Relaxed structures from a DFT study of one Nb atom on free-standing monolayer 1H-MoS2 with a vacancy of one Mo and all its six S neighbours

They can include metastable forms and reference structures, such as a clean host or a free molecule. Learned potentials proposed many of the starting structures, and made any amorphous part.

A slab (Mo26NbS48, net moment 3 μB), relaxed in r2SCAN+rVV10:
75
Lattice="14.2758 8.2421 0 -14.2758 8.2421 0 0 0 17" pbc="T T F"
S 2.945 1.715 6.778
S -1.562 4.43 6.822
S -4.788 4.531 6.806
S 1.511 4.466 6.798
S 4.71 4.523 6.841
S -9.665 7.34 6.798
S -6.395 7.327 6.828
S -3.196 7.282 6.836
S -0.033 7.296 6.83
S 3.135 7.303 6.829
S 6.345 7.322 6.844
S 9.638 7.331 6.82
S -8.016 10.081 6.84
S -4.774 10.097 6.844
S -1.598 10.09 6.81
S 1.517 10.094 6.808
S 4.695 10.096 6.836
S 7.927 10.076 6.808
S 6.29 12.829 6.829
S -3.121 12.943 6.82
S 3.043 12.937 6.822
S 7.924 4.589 6.851
S 11.319 9.933 6.932
S -0.026 13.097 6.933
Mo 1.348 2.61 8.31
Mo -11.353 8.128 8.311
Mo -0.043 11.033 8.33
Mo 9.522 10.952 8.327
Mo -1.312 2.586 8.392
Mo 4.623 2.683 8.376
Mo -3.194 5.402 8.366
Mo -0.036 5.429 8.372
Mo 3.12 5.443 8.367
Mo -6.382 5.483 8.381
Mo 6.315 5.474 8.393
Mo 9.539 5.521 8.401
Mo 11.348 8.057 8.382
Mo -8.013 8.244 8.366
Mo -4.788 8.233 8.381
Mo -1.611 8.229 8.38
Mo 1.545 8.237 8.382
Mo 4.724 8.242 8.382
Mo 7.975 8.263 8.372
Mo -6.39 10.995 8.393
Mo -3.144 11.037 8.373
Mo 3.069 11.039 8.367
Mo 6.309 10.995 8.378
Mo 4.671 13.76 8.372
Mo -1.637 14.064 8.381
Mo 1.572 14.076 8.392
Nb 14.146 8.183 9.066
S 2.785 1.623 9.922
S -1.575 4.394 9.908
S 1.512 4.419 9.88
S -4.768 4.504 9.903
S 4.686 4.52 9.924
S 7.923 4.588 9.948
S -6.406 7.329 9.924
S -3.197 7.269 9.917
S -0.032 7.284 9.926
S 3.132 7.293 9.925
S 6.351 7.339 9.922
S -9.704 7.363 9.879
S 9.661 7.387 9.919
S -8.031 10.061 9.924
S -4.757 10.093 9.922
S -1.579 10.114 9.906
S 1.505 10.125 9.905
S 4.685 10.102 9.917
S 7.958 10.081 9.904
S 6.28 12.835 9.925
S -3.06 12.937 9.918
S 3.005 12.945 9.908
S 12.309 9.365 10.222
S -0.024 14.242 10.221

A slab (Mo26NbS48, net moment 3 μB), relaxed in r2SCAN+rVV10:
75
Lattice="14.2758 8.2421 0 -14.2758 8.2421 0 0 0 17" pbc="T T F"
S -9.649 7.361 6.75
S 3.076 12.917 6.75
S 2.941 1.72 6.753
S -1.54 4.427 6.799
S -4.754 4.54 6.76
S 1.512 4.477 6.764
S 4.71 4.537 6.803
S -7.956 4.593 6.77
S 7.928 4.602 6.802
S -6.377 7.341 6.779
S -3.172 7.305 6.8
S -0.022 7.316 6.802
S 3.139 7.32 6.794
S 6.363 7.335 6.8
S 9.671 7.362 6.799
S -8.013 10.097 6.796
S -4.771 10.105 6.793
S -1.575 10.135 6.803
S 1.524 10.132 6.797
S 4.729 10.094 6.779
S 7.966 10.088 6.761
S -3.122 12.936 6.764
S -0.02 13.077 6.753
S -2.902 1.675 6.898
Mo 1.344 2.627 8.282
Mo -4.722 2.725 8.29
Mo 4.627 2.698 8.339
Mo -3.172 5.419 8.329
Mo -0.028 5.442 8.346
Mo -9.584 5.533 8.304
Mo -6.359 5.495 8.325
Mo 3.124 5.456 8.335
Mo 6.324 5.489 8.347
Mo 9.548 5.545 8.346
Mo -11.319 8.134 8.282
Mo -4.777 8.249 8.336
Mo -8.003 8.256 8.317
Mo -1.593 8.262 8.347
Mo 1.553 8.266 8.346
Mo 4.743 8.254 8.337
Mo 7.996 8.279 8.329
Mo -6.382 11.005 8.346
Mo -3.164 11.049 8.335
Mo 3.124 11.044 8.317
Mo 6.337 11.001 8.325
Mo -0.024 11.127 8.34
Mo -1.604 14.006 8.282
Mo 1.571 13.977 8.282
Mo -1.305 2.578 8.38
Mo 11.39 8.082 8.379
Nb -0.096 0.055 8.952
S -9.68 7.361 9.839
S 3.061 12.943 9.839
S 2.799 1.634 9.884
S -1.574 4.407 9.882
S 1.52 4.434 9.851
S -4.754 4.521 9.859
S 4.699 4.537 9.882
S -7.978 4.606 9.862
S 7.933 4.602 9.896
S -6.393 7.337 9.873
S -3.184 7.294 9.878
S -0.02 7.312 9.896
S 3.144 7.317 9.885
S 6.366 7.351 9.878
S 9.672 7.4 9.881
S -8.021 10.071 9.878
S -4.765 10.102 9.885
S -1.581 10.145 9.882
S 4.725 10.11 9.873
S 7.983 10.098 9.859
S 1.543 10.152 9.878
S -3.081 12.95 9.851
S -0.016 13.242 9.884
S -1.837 1.06 10.25

A slab (Mo26NbS48, net moment 3 μB), relaxed in r2SCAN+rVV10:
75
Lattice="14.2758 8.2421 0 -14.2758 8.2421 0 0 0 17" pbc="T T F"
S -1.496 0.863 6.859
S 2.94 1.78 6.932
S -4.816 4.579 6.934
S 1.535 4.595 6.914
S 7.898 4.609 6.944
S -0.043 7.338 6.945
S -6.436 7.361 6.947
S 3.142 7.374 6.943
S -4.815 10.075 6.944
S 4.682 10.135 6.946
S 7.902 10.123 6.934
S -3.214 12.856 6.913
S -0.073 13.052 6.933
S -1.557 4.381 6.952
S -8.029 4.635 6.955
S 4.711 4.597 6.952
S -3.21 7.271 6.967
S -9.709 7.4 6.955
S 6.372 7.386 6.966
S 9.701 7.399 6.95
S -8.03 10.109 6.951
S -1.626 10.105 6.952
S 1.505 10.142 6.951
S 3.012 12.952 6.956
Nb -0.021 0.017 8.501
Mo -0.993 2.645 8.499
Mo -4.876 2.815 8.498
Mo 1.425 2.846 8.497
Mo 4.642 2.758 8.498
Mo -3.221 5.386 8.499
Mo -6.414 5.534 8.498
Mo -0.03 5.492 8.498
Mo 3.146 5.537 8.498
Mo 6.319 5.522 8.498
Mo 9.503 5.521 8.498
Mo -9.649 5.571 8.497
Mo 11.485 7.777 8.499
Mo -11.321 8.24 8.496
Mo -4.82 8.237 8.498
Mo -1.622 8.25 8.498
Mo -8.041 8.282 8.498
Mo 1.538 8.284 8.498
Mo 4.731 8.297 8.498
Mo 8 8.338 8.497
Mo -6.405 11.009 8.498
Mo -3.223 10.99 8.498
Mo 6.275 11.03 8.497
Mo -0.069 11.086 8.498
Mo 3.082 11.065 8.497
Mo -1.757 13.826 8.498
Mo 1.478 13.929 8.498
S -1.557 4.382 10.045
S -8.029 4.635 10.04
S 4.711 4.597 10.044
S -3.21 7.272 10.03
S -9.71 7.4 10.04
S -6.436 7.361 10.049
S 6.372 7.386 10.029
S 9.7 7.398 10.046
S -8.031 10.109 10.045
S -1.625 10.106 10.044
S 1.505 10.142 10.044
S 4.682 10.135 10.049
S 3.012 12.952 10.039
S 2.937 1.778 10.063
S -4.816 4.578 10.062
S 1.535 4.594 10.081
S 7.898 4.609 10.052
S -0.043 7.338 10.052
S 3.143 7.374 10.052
S 12.779 9.103 10.141
S -4.815 10.075 10.053
S 7.902 10.123 10.061
S -3.214 12.856 10.082
S -0.073 13.052 10.063

A slab (Mo26NbS48, net moment 3 μB), relaxed in r2SCAN+rVV10:
75
Lattice="14.2758 8.2421 0 -14.2758 8.2421 0 0 0 17" pbc="T T F"
S 1.543 4.428 6.822
S -4.732 4.52 6.841
S -1.532 4.463 6.797
S 4.768 4.527 6.808
S -9.658 7.328 6.821
S -6.366 7.319 6.845
S -3.156 7.301 6.828
S 0.013 7.294 6.829
S 3.177 7.279 6.836
S 6.375 7.324 6.829
S 9.644 7.336 6.798
S 11.309 9.953 6.778
S -7.948 10.073 6.811
S -4.716 10.094 6.836
S -1.537 10.091 6.807
S 1.577 10.088 6.81
S 4.753 10.095 6.845
S 7.995 10.078 6.841
S -6.31 12.826 6.831
S -3.064 12.935 6.822
S 3.099 12.941 6.821
S -7.944 4.586 6.852
S -11.337 9.931 6.933
S 0.006 13.096 6.933
Mo -1.371 2.606 8.309
Mo 11.333 8.124 8.31
Mo -9.542 10.949 8.332
Mo 0.021 11.031 8.331
Mo 1.292 2.583 8.391
Mo -4.644 2.68 8.376
Mo -3.141 5.44 8.366
Mo 0.016 5.426 8.371
Mo 3.174 5.4 8.367
Mo -9.56 5.519 8.402
Mo -6.336 5.471 8.393
Mo 6.361 5.48 8.382
Mo -11.37 8.054 8.382
Mo -4.744 8.239 8.382
Mo -1.566 8.234 8.381
Mo 1.591 8.227 8.379
Mo 4.768 8.23 8.382
Mo 7.994 8.241 8.367
Mo -7.995 8.26 8.373
Mo -6.329 10.992 8.38
Mo -3.089 11.035 8.367
Mo 3.124 11.035 8.374
Mo 6.369 10.993 8.394
Mo -4.691 13.757 8.373
Mo -1.591 14.073 8.393
Mo 1.614 14.061 8.383
Nb -14.169 8.18 9.068
S -2.805 1.619 9.921
S -1.532 4.416 9.878
S 1.555 4.391 9.907
S -4.705 4.517 9.924
S 4.747 4.502 9.905
S -7.943 4.585 9.949
S -6.37 7.336 9.923
S -3.152 7.29 9.924
S 0.012 7.281 9.925
S 3.177 7.267 9.917
S 6.386 7.326 9.925
S -9.682 7.384 9.919
S 9.685 7.36 9.88
S -7.977 10.078 9.907
S -4.705 10.099 9.917
S -1.526 10.12 9.905
S 1.558 10.111 9.906
S 4.736 10.091 9.923
S 8.01 10.058 9.925
S -6.3 12.833 9.926
S -3.025 12.941 9.908
S 3.039 12.935 9.92
S -12.33 9.363 10.22
S 0.002 14.239 10.222

A slab (Mo26NbS48, net moment 3 μB), relaxed in r2SCAN+rVV10:
75
Lattice="14.2758 8.2421 0 -14.2758 8.2421 0 0 0 17" pbc="T T F"
S -12.326 9.36 6.78
S 0.007 14.236 6.778
S -2.8 1.616 7.079
S -1.527 4.413 7.122
S 1.559 4.389 7.093
S -4.7 4.514 7.076
S 4.752 4.499 7.095
S -7.938 4.582 7.051
S -6.366 7.333 7.077
S -3.148 7.287 7.075
S 0.016 7.278 7.075
S 3.182 7.264 7.083
S 6.391 7.323 7.075
S -9.677 7.381 7.08
S 9.69 7.357 7.12
S -7.973 10.075 7.094
S -4.701 10.096 7.083
S -1.521 10.117 7.095
S 1.563 10.108 7.093
S 4.742 10.087 7.077
S 8.015 10.055 7.076
S -6.295 12.83 7.074
S -3.021 12.938 7.092
S 3.044 12.931 7.08
Nb -14.165 8.177 7.932
Mo 1.298 2.581 8.609
Mo -4.639 2.677 8.624
Mo -3.136 5.437 8.634
Mo 0.02 5.423 8.629
Mo 3.178 5.397 8.633
Mo -9.555 5.516 8.598
Mo -6.331 5.468 8.606
Mo 6.366 5.477 8.618
Mo -11.364 8.052 8.618
Mo -4.74 8.236 8.618
Mo -1.561 8.231 8.619
Mo 1.596 8.224 8.62
Mo 4.773 8.227 8.618
Mo 7.999 8.238 8.633
Mo -7.99 8.258 8.627
Mo -6.325 10.989 8.62
Mo -3.085 11.032 8.633
Mo 3.128 11.032 8.626
Mo 6.374 10.99 8.606
Mo -4.687 13.754 8.628
Mo -1.587 14.072 8.607
Mo 1.62 14.058 8.616
Mo -1.366 2.604 8.691
Mo 11.338 8.121 8.69
Mo -9.537 10.946 8.669
Mo 0.026 11.027 8.669
S -7.94 4.583 10.148
S -11.332 9.928 10.067
S 0.011 13.093 10.065
S -2.962 1.708 10.222
S 1.547 4.426 10.179
S -4.727 4.517 10.159
S -1.528 4.46 10.203
S 4.773 4.524 10.192
S -9.654 7.325 10.179
S -6.362 7.316 10.155
S -3.152 7.298 10.172
S 0.018 7.291 10.17
S 3.181 7.276 10.164
S 6.379 7.321 10.171
S 9.649 7.333 10.203
S -7.943 10.07 10.19
S -4.711 10.091 10.164
S -1.533 10.088 10.192
S 1.582 10.085 10.189
S 4.758 10.092 10.154
S 8 10.075 10.159
S -6.306 12.823 10.17
S -3.059 12.932 10.177
S 3.104 12.938 10.178

A slab (Mo26S48), relaxed in r2SCAN+rVV10:
74
Lattice="14.2758 8.2421 0 -14.2758 8.2421 0 0 0 17" pbc="T T F"
S 1.579 10.034 6.901
S -1.578 10.065 6.916
S 3.145 12.821 6.879
S -3.097 12.922 6.924
S -0.046 12.891 6.922
S -2.874 1.67 7.011
S -4.733 4.493 7.002
S -1.539 4.522 6.962
S 1.514 4.499 6.969
S 4.713 4.472 7.009
S -9.693 7.315 7.015
S -6.394 7.293 7.006
S -3.191 7.288 6.98
S -0.014 7.318 6.961
S 3.168 7.256 6.973
S 6.369 7.261 6.99
S 9.594 7.278 6.957
S -8.019 10.02 7.013
S 4.79 10.02 6.957
S 8.013 10.027 6.994
S -4.762 10.068 6.985
S -6.341 12.777 6.999
S 6.322 12.8 6.995
S 2.867 1.677 7.052
Mo 0.027 11.003 8.416
Mo 1.588 13.66 8.411
Mo -1.593 13.898 8.436
Mo -1.329 2.808 8.539
Mo -6.351 5.443 8.546
Mo -3.162 5.446 8.539
Mo 3.137 5.426 8.541
Mo 6.333 5.427 8.547
Mo -0.011 5.496 8.533
Mo 11.184 8.028 8.511
Mo -4.769 8.223 8.536
Mo -1.593 8.245 8.512
Mo 1.579 8.227 8.506
Mo 4.762 8.189 8.521
Mo 7.979 8.191 8.536
Mo -6.371 10.948 8.545
Mo 6.367 10.945 8.526
Mo 9.635 10.895 8.539
Mo -3.114 11.03 8.489
Mo 3.151 10.959 8.464
Mo -4.706 13.717 8.536
Mo 4.669 13.708 8.534
Mo 1.3 2.794 8.556
Mo -11.326 8.065 8.578
Mo -8.021 8.193 8.557
Mo -9.639 10.889 8.56
S 0.53 15.68 8.797
S 11.405 9.897 10.046
S 4.742 10.043 10.05
S -1.524 10.143 10.023
S 1.558 10.109 10.022
S 2.992 12.787 10.042
S -2.952 12.912 10.03
S 2.877 1.704 10.074
S -4.728 4.491 10.081
S -1.537 4.527 10.113
S 1.506 4.524 10.121
S 4.712 4.489 10.091
S -9.684 7.291 10.099
S -6.376 7.292 10.088
S -3.17 7.307 10.079
S -0.01 7.348 10.075
S 3.155 7.288 10.073
S 6.357 7.279 10.081
S 9.611 7.282 10.1
S -8.005 10.025 10.099
S 8.001 10.028 10.073
S -4.716 10.086 10.063
S -6.325 12.779 10.093
S 6.304 12.782 10.081
